Crystal record: TlCuTiN2 (P-4m2)

TlCuTiN2 was derived from RbCuTiN2 (P-4m2; itself a randomly generated crystal) by replacing Rb by Tl.

We optimised the atoms and lattice with plane-wave PBEsol in Quantum ESPRESSO, keeping the symmetry. For comparison we relaxed it with the machine-learned potential PET-MAD-S 1.6.

Computing times, on virtual CPUs of a shared server
Method | k-points | One run
PBEsol (Quantum ESPRESSO) | 11×11×6 | 71 s on 4 CPUs
r2SCAN (VASP) | 11×11×6 | not given
PET-MAD-S 1.6 | n/a | under 1 s on 1 CPU
One run is the wall time to compute the 5-atom cell from scratch, at fixed geometry with those k-points, plus any analysis of its bands, orbitals and charges, which differs between methods.

A machine-learned potential finds that this structure, once disturbed, distorts and gains at least 99 meV per atom. The density of states is a broadened average over interpolated bands, and can be 20% or more from the value at the Fermi level itself.

The crystal is tetragonal, P-4m2 (No. 115), with a = 3.586 Å, c = 6.232 Å. Its sites are N 2g (1/2, 0, 0.361); Ti 1c (1/2, 1/2, 1/2); Cu 1d (0, 0, 1/2); Tl 1a (0, 0, 0).

Property | PBEsol | PET-MAD-S 1.6
Formation energy (eV/atom) | −0.352 | −0.405
Volume per atom (Å³) | 16.03 | 16.45
Bulk modulus (GPa) | n/a | 76
Density of states at E_F (states/eV per atom) | 0.21 | n/a

It has no band gap in PBEsol.

At 0 K, PET-MAD-S 1.6 finds a vibration that is very soft or unstable.